Relaxed structures from a DFT study of Ni on Si's site at the C core of the basal 90° Shockley partial in SiC (P63mc)

They can include metastable forms and reference structures, such as a clean host or a free molecule. Learned potentials proposed many of the starting structures, and made any amorphous part.

The defect in the dipole's cell (C448NiSi447, charge -2), relaxed in r2SCAN:
896
Lattice="19.5527 -20.1928 -1.5565 17.7566 20.1928 1.5522 0 0 12.3107" pbc="T T T"
Si 8.932 -2.326 -0.176
C 8.882 -5.507 -0.061
C 17.582 -17.965 -0.017
Si 19.379 -17.345 -0.015
C 19.46 -15.45 -0.014
Si 15.943 -14.794 -0.013
Si 21.254 -14.83 -0.017
C 15.971 -12.903 -0.012
C 21.287 -12.924 -0.015
Si 14.207 -12.271 -0.012
Si 19.517 -12.291 -0.014
Si 24.859 -12.317 -0.022
C 14.203 -10.398 -0.013
C 19.521 -10.396 -0.012
C 24.866 -10.399 -0.015
Si 12.427 -9.783 -0.014
Si 17.743 -9.764 -0.011
Si 23.086 -9.76 -0.013
Si 28.434 -9.761 -0.016
C 12.406 -7.91 -0.02
C 17.718 -7.871 -0.01
C 23.075 -7.846 -0.009
C 28.441 -7.829 -0.009
Si 8.879 -7.348 -0.035
Si 14.164 -7.273 -0.012
Si 19.487 -7.241 -0.009
Si 24.857 -7.2 -0.008
Si 30.234 -7.205 -0.017
C 14.12 -5.398 -0.009
C 19.432 -5.35 -0.007
C 24.827 -5.286 -0.003
C 30.259 -5.286 -0.021
Si 10.626 -4.864 -0.017
Si 5.403 -4.826 -0.02
Si 15.863 -4.741 -0.006
Si 21.197 -4.707 -0.008
Si 32.08 -4.688 -0.013
Si 26.617 -4.619 0.031
C 5.476 -2.962 -0.012
C 10.622 -3.034 0
C 15.762 -2.852 0.002
C 21.082 -2.811 -0.01
C 32.161 -2.782 -0.019
Si 3.794 -2.243 0.004
Si 13.967 -2.242 0.005
Si 19.259 -2.197 -0.004
Si 24.639 -2.117 0.012
Si 30.374 -2.107 -0.03
C 13.77 -0.357 0.03
C 19.054 -0.312 -0.001
C 36.011 -0.304 -0.009
C 26.562 -2.683 0.091
C 4.063 -0.357 0.061
Si 6 0.208 0.067
Si 11.958 0.246 0.077
Si 27.17 0.537 0.371
Si 9.404 0.22 1.228
C 8.059 -3.037 1.373
Si 25.079 0.533 1.404
C 8.984 2.108 1.444
C 20.237 -17.982 1.527
C 22.127 -15.47 1.524
C 16.81 -15.432 1.525
Si 23.933 -14.863 1.515
Si 18.591 -14.81 1.524
C 13.328 -12.881 1.527
C 18.625 -12.913 1.525
C 23.958 -12.944 1.519
Si 16.86 -12.28 1.525
Si 22.185 -12.302 1.523
C 11.549 -10.409 1.526
C 16.859 -10.396 1.526
C 22.192 -10.397 1.526
C 27.541 -10.406 1.523
Si 9.772 -9.804 1.524
Si 15.083 -9.772 1.527
Si 20.41 -9.764 1.527
Si 25.762 -9.758 1.525
C 9.762 -7.944 1.512
C 15.059 -7.889 1.526
C 20.389 -7.862 1.53
C 25.761 -7.832 1.529
Si 11.523 -7.314 1.525
Si 16.819 -7.253 1.529
Si 22.166 -7.227 1.53
Si 27.548 -7.189 1.535
C 6.252 -5.471 1.517
C 11.5 -5.456 1.529
C 16.766 -5.368 1.532
C 22.116 -5.331 1.532
C 27.555 -5.267 1.547
Si 8.022 -4.875 1.458
Si 13.23 -4.776 1.531
Si 18.52 -4.724 1.532
Si 23.889 -4.677 1.534
Si 29.383 -4.655 1.532
C 2.881 -2.878 1.536
C 13.157 -2.889 1.546
C 18.407 -2.832 1.535
C 23.773 -2.782 1.536
C 29.453 -2.757 1.532
Si 6.365 -2.366 1.519
Si 11.379 -2.291 1.53
Si 16.599 -2.213 1.542
Si 21.934 -2.176 1.534
Si 33.117 -2.172 1.524
C 1.345 -0.32 1.545
C 21.691 -0.294 1.531
C 33.359 -0.279 1.498
Si 19.89 0.327 1.542
Si 35.164 0.336 1.52
Si 29.927 0.395 1.523
C 3.367 2.188 1.541
C 19.727 2.22 1.544
Si 5.213 2.775 1.52
Si 10.76 2.762 1.523
Si 21.469 2.863 1.541
Si 31.861 2.895 1.542
C 5.261 4.687 1.528
C 10.699 4.671 1.536
C 16.075 4.715 1.546
C 21.399 4.747 1.546
C 31.923 4.781 1.542
Si 7.072 5.3 1.502
Si 12.475 5.32 1.541
Si 17.841 5.355 1.545
Si 28.428 5.459 1.548
C 7.082 7.232 1.528
C 12.45 7.235 1.542
C 17.802 7.25 1.544
C 23.12 7.279 1.547
C 28.428 7.322 1.542
Si 10.657 7.856 1.539
Si 16.016 7.871 1.544
Si 21.343 7.885 1.544
Si 26.652 7.916 1.548
C 10.66 9.778 1.543
C 16.008 9.767 1.544
C 21.329 9.76 1.542
C 26.644 9.774 1.538
Si 14.23 10.405 1.545
Si 19.557 10.393 1.543
Si 24.867 10.382 1.539
C 24.864 12.244 1.534
C 14.251 12.312 1.547
C 19.568 12.281 1.543
Si 16.04 12.93 1.545
Si 21.345 12.893 1.54
C 16.093 14.824 1.547
C 21.381 14.767 1.54
Si 17.892 15.449 1.546
Si 16.258 17.994 1.548
Si 27.66 -2.093 1.607
C 11.168 -0.408 1.621
C 16.39 -0.328 1.559
Si 3.167 0.294 1.55
Si 14.562 0.29 1.584
C 14.392 2.185 1.558
C 30.085 2.289 1.557
C 24.913 2.385 1.552
Si 16.155 2.823 1.55
Si 26.664 2.991 1.602
C 26.668 4.845 1.573
Si 23.149 5.402 1.551
C 18.001 17.343 1.55
C 6.75 -0.533 1.746
C 28.156 -0.239 1.737
C 8.273 -0.529 2.481
Si 8.796 -2.353 2.908
Si 8.88 -7.337 3.046
C 8.873 -5.482 3.022
Si 24.68 -2.121 3.045
C 24.41 -0.238 3.001
C 30.82 -0.247 3.014
Si 32.565 0.362 3.05
Si 7.956 2.72 2.97
C 7.96 4.648 3.03
C 17.578 -17.964 3.062
Si 19.376 -17.344 3.065
C 19.458 -15.449 3.064
Si 15.954 -14.781 3.065
Si 21.252 -14.83 3.063
C 15.978 -12.896 3.066
C 21.286 -12.923 3.063
Si 14.21 -12.274 3.067
Si 19.516 -12.291 3.065
Si 24.859 -12.319 3.057
C 14.206 -10.401 3.067
C 19.52 -10.397 3.066
C 24.867 -10.401 3.063
Si 12.43 -9.789 3.064
Si 17.742 -9.766 3.067
Si 23.086 -9.76 3.065
Si 28.433 -9.761 3.065
C 12.414 -7.922 3.06
C 17.717 -7.873 3.068
C 23.075 -7.846 3.068
C 28.441 -7.828 3.074
Si 14.167 -7.277 3.064
Si 19.486 -7.242 3.069
Si 24.858 -7.202 3.068
Si 30.234 -7.205 3.075
C 14.126 -5.402 3.066
C 19.43 -5.352 3.072
C 24.829 -5.289 3.069
C 30.26 -5.287 3.083
Si 5.407 -4.822 3.061
Si 10.609 -4.822 3.051
Si 15.866 -4.742 3.072
Si 21.195 -4.709 3.071
Si 32.086 -4.695 3.073
Si 26.62 -4.621 3.076
C 5.487 -2.949 3.069
C 10.566 -2.933 3.061
C 15.765 -2.85 3.08
C 21.076 -2.816 3.072
C 32.18 -2.8 3.077
C 26.57 -2.688 3.078
Si 3.782 -2.252 3.073
Si 13.97 -2.24 3.088
Si 19.256 -2.199 3.076
Si 30.412 -2.11 3.069
C 3.97 -0.355 3.1
C 13.712 -0.359 3.147
C 19.044 -0.315 3.075
C 35.998 -0.302 3.07
Si 5.773 0.233 3.126
Si 0.507 0.319 3.084
Si 17.241 0.312 3.089
Si 22.552 0.358 3.05
C 6.078 2.127 3.06
C 11.675 2.129 3.098
C 17.075 2.205 3.086
C 22.357 2.245 3.082
C 32.713 2.256 3.074
C 27.529 2.377 3.148
Si 2.503 2.823 3.083
Si 13.456 2.785 3.096
Si 18.826 2.842 3.081
Si 24.072 2.928 3.102
Si 34.491 2.871 3.073
Si 29.279 3 3.092
C 13.384 4.687 3.084
C 18.745 4.729 3.083
C 24.033 4.798 3.101
C 29.303 4.851 3.082
Si 9.764 5.279 3.067
Si 15.16 5.336 3.085
Si 20.502 5.372 3.083
Si 25.785 5.444 3.107
Si 31.073 5.438 3.081
C 9.762 7.214 3.077
C 15.126 7.242 3.083
C 20.466 7.259 3.083
C 25.772 7.309 3.091
Si 7.98 7.86 3.07
Si 13.335 7.862 3.083
Si 18.685 7.877 3.082
Si 23.995 7.902 3.086
Si 29.312 7.922 3.082
C 13.334 9.771 3.084
C 18.673 9.763 3.082
C 23.983 9.765 3.079
Si 11.554 10.421 3.082
Si 16.899 10.399 3.083
Si 22.211 10.387 3.08
C 11.568 12.347 3.085
C 16.917 12.297 3.084
C 22.214 12.262 3.079
Si 18.699 12.917 3.082
Si 23.989 12.863 3.073
Si 13.366 12.953 3.084
C 18.749 14.804 3.084
C 13.409 14.854 3.084
Si 20.538 15.425 3.08
Si 15.221 15.468 3.085
C 15.325 17.366 3.085
Si 18.912 17.978 3.089
Si 11.832 0.226 3.199
Si 27.877 0.564 3.444
Si 8.332 0.212 4.287
C 8.05 -3.008 4.501
Si 29.971 0.541 4.472
C 8.798 2.085 4.505
C 20.235 -17.981 4.603
C 22.126 -15.469 4.601
C 16.808 -15.434 4.604
Si 23.933 -14.862 4.598
Si 18.591 -14.812 4.605
C 13.324 -12.888 4.606
C 18.625 -12.914 4.604
C 23.957 -12.943 4.597
Si 16.86 -12.28 4.606
Si 22.185 -12.302 4.601
C 11.55 -10.409 4.604
C 16.859 -10.396 4.606
C 22.192 -10.397 4.604
C 27.54 -10.408 4.6
Si 9.772 -9.806 4.599
Si 15.083 -9.77 4.605
Si 20.411 -9.763 4.605
Si 25.762 -9.758 4.603
C 9.763 -7.946 4.585
C 15.058 -7.887 4.606
C 20.391 -7.861 4.607
C 25.76 -7.83 4.608
Si 11.523 -7.314 4.591
Si 16.819 -7.253 4.608
Si 22.168 -7.225 4.607
Si 27.543 -7.18 4.613
C 6.254 -5.472 4.593
C 11.501 -5.453 4.585
C 16.766 -5.369 4.611
C 22.122 -5.326 4.609
C 27.532 -5.243 4.625
Si 8.016 -4.864 4.559
Si 13.239 -4.79 4.606
Si 18.52 -4.725 4.612
Si 23.9 -4.67 4.607
Si 29.337 -4.604 4.609
C 2.879 -2.872 4.612
C 13.175 -2.913 4.617
C 18.406 -2.833 4.616
C 23.807 -2.767 4.599
C 29.335 -2.628 4.604
Si 11.404 -2.355 4.629
Si 6.368 -2.303 4.603
Si 16.602 -2.214 4.621
Si 21.945 -2.174 4.604
Si 33.127 -2.173 4.607
C 1.351 -0.32 4.631
C 16.407 -0.329 4.63
C 21.692 -0.294 4.581
C 33.36 -0.281 4.604
Si 14.593 0.291 4.649
Si 19.889 0.327 4.604
Si 35.162 0.337 4.613
Si 25.119 0.386 4.6
C 3.372 2.184 4.627
C 14.406 2.185 4.629
C 19.723 2.219 4.619
C 24.96 2.284 4.633
C 30.143 2.391 4.62
Si 10.684 2.683 4.606
Si 5.215 2.773 4.622
Si 16.163 2.825 4.625
Si 21.463 2.863 4.619
Si 31.895 2.938 4.616
C 10.66 4.624 4.614
C 5.262 4.684 4.612
C 16.078 4.716 4.622
C 21.397 4.748 4.622
C 26.665 4.832 4.649
C 31.943 4.81 4.617
Si 7.072 5.291 4.59
Si 12.454 5.296 4.62
Si 17.842 5.356 4.622
Si 23.142 5.414 4.628
Si 28.429 5.448 4.631
C 7.083 7.224 4.605
C 12.439 7.22 4.62
C 17.803 7.251 4.621
C 23.117 7.287 4.624
C 28.428 7.316 4.623
Si 10.653 7.854 4.617
Si 16.015 7.871 4.621
Si 21.341 7.888 4.622
Si 26.653 7.914 4.626
C 10.659 9.777 4.62
C 16.008 9.766 4.621
C 21.327 9.762 4.62
C 26.644 9.771 4.616
Si 14.23 10.406 4.621
Si 19.557 10.395 4.621
Si 24.869 10.382 4.617
C 24.866 12.247 4.611
C 14.25 12.314 4.622
C 19.569 12.283 4.621
Si 16.04 12.931 4.622
Si 21.345 12.895 4.618
C 16.092 14.825 4.623
C 21.384 14.771 4.618
Si 17.89 15.45 4.623
C 17.997 17.347 4.626
Si 16.252 17.995 4.625
Si 27.379 -2.065 4.673
C 6.582 -0.409 4.675
Si 3.176 0.292 4.654
Si 26.671 2.972 4.676
C 11.035 -0.526 4.83
C 26.894 -0.232 4.799
C 9.496 -0.548 5.485
Si 8.96 -2.369 5.981
C 17.582 -17.965 6.139
Si 19.38 -17.346 6.144
C 19.46 -15.451 6.143
Si 15.944 -14.794 6.142
Si 21.254 -14.831 6.143
C 15.972 -12.904 6.143
C 21.287 -12.924 6.141
Si 14.208 -12.272 6.143
Si 19.517 -12.291 6.142
Si 24.86 -12.319 6.136
C 14.204 -10.399 6.143
C 19.521 -10.397 6.144
C 24.867 -10.4 6.141
Si 12.427 -9.784 6.143
Si 17.743 -9.764 6.145
Si 23.086 -9.76 6.143
Si 28.434 -9.762 6.141
C 12.407 -7.912 6.139
C 17.718 -7.871 6.146
C 23.075 -7.846 6.146
C 28.441 -7.829 6.147
Si 8.88 -7.348 6.121
Si 14.165 -7.275 6.146
Si 19.487 -7.241 6.147
Si 24.857 -7.201 6.147
Si 30.234 -7.205 6.138
C 8.884 -5.505 6.095
C 19.432 -5.351 6.149
C 30.259 -5.286 6.134
Si 10.634 -4.874 6.139
Si 5.402 -4.823 6.127
Si 21.197 -4.707 6.148
Si 32.08 -4.688 6.143
C 5.469 -2.95 6.116
C 10.643 -3.047 6.15
C 21.082 -2.812 6.146
C 32.161 -2.782 6.137
Si 30.374 -2.107 6.126
C 24.233 -0.262 6.104
C 36.009 -0.304 6.146
C 30.642 -0.215 6.078
Si 22.488 0.349 6.131
Si 32.499 0.372 6.123
C 11.697 2.129 6.147
Si 7.962 2.719 6.098
C 7.962 4.647 6.127
Si 7.98 7.858 6.15
C 14.122 -5.4 6.151
C 24.827 -5.286 6.152
Si 15.865 -4.743 6.152
Si 26.617 -4.619 6.186
C 15.765 -2.854 6.16
C 26.562 -2.683 6.247
Si 3.78 -2.244 6.155
Si 13.973 -2.246 6.165
Si 19.259 -2.197 6.153
Si 24.639 -2.117 6.168
C 4.031 -0.354 6.205
C 13.777 -0.36 6.191
C 19.055 -0.313 6.156
Si 11.973 0.234 6.237
Si 0.504 0.32 6.163
Si 17.237 0.312 6.172
C 6.102 2.132 6.177
C 17.073 2.205 6.166
C 22.348 2.244 6.153
C 32.701 2.258 6.153
C 27.517 2.353 6.227
Si 2.5 2.825 6.165
Si 13.465 2.796 6.158
Si 18.826 2.84 6.161
Si 24.067 2.932 6.155
Si 29.271 2.948 6.175
Si 34.487 2.867 6.155
C 13.388 4.693 6.159
C 18.745 4.728 6.161
C 24.031 4.8 6.159
C 29.296 4.82 6.168
Si 9.762 5.279 6.151
Si 15.161 5.339 6.159
Si 20.503 5.371 6.161
Si 25.785 5.442 6.181
Si 31.067 5.427 6.159
C 9.762 7.214 6.154
C 15.128 7.243 6.159
C 20.466 7.259 6.161
C 25.771 7.307 6.167
Si 13.335 7.861 6.158
Si 18.685 7.877 6.16
Si 23.995 7.901 6.163
Si 29.312 7.923 6.159
C 13.336 9.769 6.158
C 18.672 9.763 6.159
C 23.984 9.764 6.157
Si 11.556 10.415 6.159
Si 16.899 10.399 6.16
Si 22.211 10.387 6.158
C 11.574 12.335 6.163
C 16.917 12.297 6.161
C 22.215 12.263 6.156
Si 18.698 12.917 6.16
Si 23.991 12.862 6.15
Si 13.368 12.95 6.163
C 13.415 14.85 6.166
C 18.748 14.805 6.16
Si 20.536 15.427 6.159
Si 15.224 15.467 6.164
C 15.331 17.365 6.166
Si 18.909 17.978 6.168
Si 5.903 0.226 6.26
Si 27.17 0.537 6.526
Si 9.367 0.215 7.333
C 8.054 -3.03 7.52
Si 8.021 -4.868 7.616
Si 25.079 0.533 7.559
C 8.991 2.108 7.552
C 20.238 -17.983 7.685
C 22.128 -15.472 7.682
C 16.809 -15.432 7.68
Si 23.937 -14.866 7.678
Si 18.591 -14.811 7.68
C 13.327 -12.881 7.683
C 18.625 -12.913 7.681
C 23.959 -12.945 7.676
Si 16.859 -12.28 7.681
Si 22.186 -12.303 7.68
C 11.549 -10.409 7.682
C 16.859 -10.396 7.682
C 22.192 -10.397 7.682
C 27.541 -10.406 7.678
Si 9.772 -9.804 7.679
Si 15.083 -9.771 7.683
Si 20.41 -9.764 7.683
Si 25.762 -9.758 7.68
C 9.762 -7.943 7.667
C 15.059 -7.889 7.683
C 20.39 -7.863 7.685
C 25.761 -7.832 7.685
Si 11.522 -7.312 7.684
Si 16.819 -7.253 7.686
Si 22.166 -7.228 7.685
Si 27.548 -7.189 7.69
C 6.25 -5.471 7.664
C 11.497 -5.453 7.69
C 16.766 -5.368 7.69
C 22.116 -5.331 7.687
C 27.555 -5.266 7.702
Si 13.227 -4.774 7.689
Si 18.519 -4.724 7.689
Si 23.889 -4.677 7.689
Si 29.383 -4.655 7.687
C 2.88 -2.879 7.689
C 13.15 -2.887 7.702
C 18.406 -2.832 7.692
C 23.773 -2.782 7.692
C 29.453 -2.757 7.688
Si 6.344 -2.378 7.658
Si 11.368 -2.292 7.692
Si 16.598 -2.212 7.702
Si 21.934 -2.176 7.69
Si 33.117 -2.172 7.68
C 1.341 -0.32 7.7
C 16.387 -0.328 7.718
C 21.692 -0.294 7.687
C 33.36 -0.28 7.654
Si 3.163 0.292 7.722
Si 14.555 0.29 7.748
Si 19.891 0.328 7.698
Si 35.165 0.336 7.677
Si 29.927 0.395 7.679
C 3.364 2.186 7.702
C 14.389 2.184 7.709
C 19.728 2.22 7.699
C 30.085 2.289 7.713
C 24.913 2.385 7.707
Si 5.21 2.776 7.711
Si 10.754 2.762 7.68
Si 16.153 2.822 7.704
Si 21.47 2.863 7.696
Si 31.862 2.895 7.697
C 5.259 4.687 7.691
C 10.697 4.669 7.69
C 16.074 4.715 7.699
C 21.399 4.747 7.701
C 26.668 4.845 7.729
C 31.924 4.781 7.697
Si 7.073 5.29 7.679
Si 12.472 5.319 7.7
Si 17.84 5.355 7.699
Si 23.149 5.402 7.707
Si 28.429 5.459 7.703
C 7.082 7.228 7.683
C 12.449 7.234 7.698
C 17.802 7.25 7.698
C 23.12 7.279 7.702
C 28.428 7.322 7.698
Si 10.656 7.853 7.696
Si 16.015 7.871 7.698
Si 21.343 7.885 7.699
Si 26.652 7.916 7.703
C 10.66 9.777 7.697
C 16.008 9.766 7.698
C 21.328 9.76 7.697
C 26.644 9.774 7.694
Si 14.23 10.405 7.698
Si 19.557 10.394 7.698
Si 24.867 10.381 7.694
C 24.865 12.244 7.688
C 14.251 12.312 7.701
C 19.568 12.282 7.698
Si 16.04 12.93 7.7
Si 21.345 12.894 7.695
C 16.093 14.824 7.702
C 21.381 14.769 7.694
Si 17.891 15.449 7.702
C 17.999 17.344 7.706
Si 16.256 17.995 7.704
Si 27.66 -2.093 7.763
C 6.673 -0.549 7.828
C 11.125 -0.409 7.754
Si 26.664 2.991 7.758
C 28.156 -0.239 7.893
C 8.148 -0.501 8.475
Si 8.751 -2.264 9.071
C 17.578 -17.964 9.218
Si 19.376 -17.345 9.22
C 19.457 -15.449 9.219
Si 15.954 -14.781 9.22
Si 21.252 -14.83 9.218
C 15.978 -12.896 9.221
C 21.285 -12.924 9.218
Si 14.21 -12.273 9.223
Si 19.516 -12.291 9.22
Si 24.864 -12.322 9.212
C 14.205 -10.401 9.222
C 19.52 -10.397 9.222
C 24.869 -10.401 9.219
Si 12.429 -9.787 9.22
Si 17.742 -9.766 9.222
Si 23.087 -9.761 9.22
Si 28.434 -9.761 9.22
C 12.413 -7.92 9.217
C 17.717 -7.873 9.224
C 23.075 -7.846 9.223
C 28.441 -7.828 9.229
Si 8.878 -7.334 9.201
Si 14.166 -7.274 9.221
Si 19.486 -7.242 9.225
Si 24.858 -7.202 9.224
Si 30.234 -7.205 9.231
C 8.869 -5.482 9.175
C 14.122 -5.398 9.223
C 19.43 -5.352 9.227
C 24.83 -5.289 9.225
C 30.261 -5.286 9.239
Si 5.403 -4.83 9.213
Si 10.594 -4.801 9.207
Si 15.862 -4.739 9.229
Si 21.195 -4.709 9.226
Si 32.087 -4.696 9.228
Si 26.62 -4.621 9.231
C 5.48 -2.974 9.211
C 10.537 -2.907 9.215
C 15.757 -2.848 9.237
C 21.076 -2.816 9.227
C 32.181 -2.8 9.232
C 26.57 -2.687 9.234
Si 3.788 -2.249 9.229
Si 13.956 -2.234 9.247
Si 19.256 -2.198 9.232
Si 24.68 -2.121 9.2
Si 30.412 -2.111 9.224
C 19.044 -0.315 9.23
C 36 -0.303 9.227
C 24.41 -0.238 9.157
C 30.82 -0.247 9.169
Si 0.511 0.317 9.245
Si 17.239 0.313 9.245
Si 22.553 0.358 9.206
Si 32.565 0.362 9.205
C 6.098 2.105 9.225
C 11.678 2.141 9.246
C 17.073 2.206 9.24
C 22.357 2.245 9.238
C 32.712 2.256 9.23
Si 8.016 2.61 9.174
Si 2.506 2.819 9.246
Si 13.453 2.787 9.248
Si 18.825 2.843 9.236
Si 34.491 2.87 9.229
Si 29.279 3 9.248
C 7.968 4.625 9.184
C 13.389 4.692 9.239
C 18.745 4.73 9.237
C 29.303 4.851 9.237
Si 9.762 5.272 9.23
Si 15.16 5.338 9.239
Si 20.502 5.372 9.238
Si 31.073 5.438 9.236
C 9.764 7.215 9.232
C 15.129 7.244 9.237
C 20.465 7.259 9.238
C 25.772 7.309 9.246
Si 7.982 7.856 9.226
Si 13.339 7.868 9.237
Si 18.685 7.877 9.237
Si 23.995 7.902 9.241
Si 29.312 7.922 9.237
C 13.335 9.775 9.237
C 18.672 9.762 9.237
C 23.983 9.765 9.234
Si 11.554 10.421 9.237
Si 16.899 10.399 9.237
Si 22.211 10.387 9.235
C 11.568 12.348 9.24
C 16.917 12.297 9.238
C 22.214 12.262 9.233
Si 18.698 12.916 9.238
Si 23.989 12.864 9.226
Si 13.366 12.953 9.238
C 18.749 14.804 9.239
C 13.41 14.854 9.239
Si 20.537 15.424 9.236
Si 15.221 15.468 9.24
C 15.325 17.366 9.241
Si 18.911 17.978 9.245
C 3.979 -0.36 9.254
C 13.68 -0.357 9.3
Si 5.836 0.2 9.304
C 27.529 2.377 9.304
Si 24.072 2.928 9.257
C 24.033 4.798 9.256
Si 25.785 5.444 9.262
Si 11.763 0.243 9.361
Si 27.877 0.564 9.599
Ni 8.4 0.207 10.347
Si 29.971 0.541 10.627
Si 23.936 -14.864 10.745
C 9.762 -7.945 10.739
Si 11.519 -7.307 10.745
C 11.492 -5.444 10.738
Si 8.018 -4.856 10.712
C 8.047 -3.009 10.658
C 21.692 -0.294 10.736
C 8.942 2.168 10.687
Si 7.087 5.272 10.739
C 20.236 -17.981 10.757
C 22.127 -15.469 10.754
C 16.807 -15.434 10.759
Si 18.59 -14.812 10.759
C 13.324 -12.888 10.761
C 18.625 -12.913 10.759
C 23.958 -12.944 10.75
Si 16.859 -12.28 10.761
Si 22.186 -12.302 10.756
C 11.549 -10.409 10.759
C 16.859 -10.396 10.762
C 22.192 -10.397 10.759
C 27.54 -10.407 10.755
Si 9.772 -9.804 10.754
Si 15.083 -9.769 10.76
Si 20.411 -9.763 10.76
Si 25.762 -9.757 10.758
C 15.058 -7.886 10.76
C 20.391 -7.861 10.763
C 25.76 -7.829 10.763
Si 16.819 -7.252 10.763
Si 22.168 -7.225 10.762
Si 27.543 -7.179 10.768
C 6.253 -5.472 10.75
C 16.765 -5.368 10.766
C 22.123 -5.326 10.764
C 27.532 -5.242 10.781
Si 13.228 -4.78 10.761
Si 18.518 -4.724 10.766
Si 23.9 -4.67 10.762
Si 29.337 -4.604 10.764
C 2.887 -2.876 10.771
C 13.153 -2.902 10.773
C 18.404 -2.832 10.77
C 23.807 -2.767 10.755
C 29.335 -2.629 10.76
Si 6.352 -2.329 10.758
Si 11.37 -2.33 10.79
Si 16.598 -2.212 10.775
Si 21.945 -2.174 10.759
Si 33.128 -2.173 10.762
Si 27.379 -2.065 10.829
C 6.578 -0.516 10.816
C 1.362 -0.321 10.791
C 16.398 -0.327 10.782
C 33.36 -0.281 10.76
Si 3.202 0.285 10.81
Si 14.577 0.293 10.798
Si 19.889 0.327 10.759
Si 35.163 0.337 10.769
Si 25.119 0.386 10.756
C 3.382 2.179 10.785
C 14.403 2.188 10.783
C 19.722 2.22 10.774
C 24.96 2.284 10.788
C 30.143 2.391 10.776
Si 10.698 2.732 10.76
Si 5.238 2.754 10.772
Si 16.16 2.826 10.779
Si 21.463 2.863 10.774
Si 31.895 2.938 10.771
Si 26.671 2.972 10.831
C 5.271 4.674 10.768
C 10.697 4.668 10.772
C 16.078 4.718 10.777
C 21.396 4.748 10.777
C 26.665 4.832 10.804
C 31.943 4.81 10.773
Si 12.466 5.318 10.775
Si 17.842 5.356 10.777
Si 23.142 5.414 10.783
Si 28.428 5.449 10.786
C 7.087 7.219 10.761
C 12.451 7.236 10.775
C 17.804 7.251 10.776
C 23.116 7.287 10.779
C 28.428 7.316 10.778
Si 10.658 7.855 10.77
Si 16.017 7.872 10.776
Si 21.34 7.888 10.777
Si 26.653 7.915 10.782
C 10.661 9.779 10.774
C 16.009 9.768 10.776
C 21.327 9.762 10.775
C 26.644 9.772 10.771
Si 14.231 10.408 10.776
Si 19.556 10.394 10.776
Si 24.868 10.384 10.772
C 24.865 12.248 10.765
C 14.25 12.315 10.778
C 19.567 12.28 10.776
Si 16.04 12.931 10.777
Si 21.343 12.892 10.773
C 16.093 14.825 10.778
C 21.38 14.765 10.773
Si 17.891 15.45 10.779
C 18 17.346 10.784
Si 16.254 17.995 10.782
C 10.968 -0.506 11.012
C 26.894 -0.232 10.954
C 9.413 -0.486 11.787
C 30.641 -0.215 12.234
Si 8.023 2.689 12.217
C 24.233 -0.262 12.259
Si 0.508 0.319 12.315
Si 17.235 0.313 12.323
Si 22.488 0.349 12.286
Si 32.498 0.372 12.278
C 6.139 2.117 12.319
C 11.709 2.143 12.309
C 17.071 2.206 12.321
C 22.348 2.244 12.308
C 32.7 2.258 12.309
Si 2.502 2.823 12.313
Si 13.468 2.801 12.317
Si 18.825 2.84 12.316
Si 24.067 2.932 12.311
Si 29.271 2.948 12.33
Si 34.487 2.868 12.31
C 7.975 4.647 12.288
C 13.395 4.7 12.315
C 18.745 4.728 12.316
C 24.031 4.8 12.315
C 29.296 4.82 12.323
Si 9.771 5.287 12.299
Si 15.165 5.342 12.315
Si 20.502 5.371 12.317
Si 25.784 5.442 12.336
Si 31.066 5.427 12.314
C 9.766 7.222 12.311
C 15.131 7.245 12.315
C 20.466 7.259 12.316
C 25.771 7.307 12.323
Si 7.982 7.859 12.301
Si 13.34 7.867 12.313
Si 18.685 7.877 12.316
Si 23.995 7.901 12.318
Si 29.312 7.923 12.315
C 13.337 9.773 12.315
C 18.672 9.762 12.315
C 23.984 9.765 12.312
Si 11.556 10.417 12.314
Si 16.899 10.399 12.316
Si 22.211 10.387 12.313
C 11.574 12.336 12.318
C 16.916 12.297 12.316
C 22.215 12.262 12.311
Si 18.699 12.917 12.315
Si 23.99 12.864 12.306
Si 13.369 12.95 12.319
C 13.416 14.85 12.321
C 18.749 14.804 12.316
Si 20.539 15.426 12.315
Si 15.225 15.467 12.319
C 15.332 17.364 12.322
Si 18.917 17.978 12.325
C 27.517 2.353 12.382
